Relaxed structures: Ba3SeTe2

The Se and Te atoms of Ba3SeTe2 were arranged in different patterns on the sites that they share. All patterns used one cell of 12 atoms with 6 of these sites, and the atoms and the lattice relaxed.

Ba3SeTe2 (P-6m2), P-6m2 order with 38% unlike pairs, relaxed in PBEsol (Quantum ESPRESSO):
{"group": "P-6m2", "cell": {"a": 4.719, "c": 12.327}, "sites": [["Ba", "1b", 0, 0, 0.5], ["Ba", "2h", "1/3", "2/3", 0.1577], ["Se", "1a", 0, 0, 0], ["Te", "2i", "2/3", "1/3", 0.3279]]}

Ba3SeTe2 (P-6m2), P-6m2 order with 19% unlike pairs, relaxed in PBEsol (Quantum ESPRESSO):
{"group": "P-6m2", "cell": {"a": 4.735, "c": 24.524}, "sites": [["Ba", "1a", 0, 0, 0], ["Ba", "1b", 0, 0, 0.5], ["Ba", "2h", "1/3", "2/3", 0.1542], ["Ba", "2h", "1/3", "2/3", 0.3286], ["Se", "2i", "2/3", "1/3", 0.0788], ["Te", "2g", 0, 0, 0.2415], ["Te", "2i", "2/3", "1/3", 0.4136]]}

Ba3SeTe2 (P3m1), P3m1 order with 12% unlike pairs, relaxed in PBEsol (Quantum ESPRESSO):
{"group": "P3m1", "cell": {"a": 4.727, "c": 24.588}, "sites": [["Ba", "1a", 0, 0, 0.2385], ["Ba", "1a", 0, 0, 0.7554], ["Ba", "1b", "1/3", "2/3", 0.085], ["Ba", "1b", "1/3", "2/3", 0.4102], ["Ba", "1b", "1/3", "2/3", 0.5843], ["Ba", "1b", "1/3", "2/3", 0.9268], ["Se", "1a", 0, 0, 0.0058], ["Se", "1c", "2/3", "1/3", 0.1607], ["Te", "1a", 0, 0, 0.4973], ["Te", "1c", "2/3", "1/3", 0.3253], ["Te", "1c", "2/3", "1/3", 0.6692], ["Te", "1c", "2/3", "1/3", 0.8416]]}
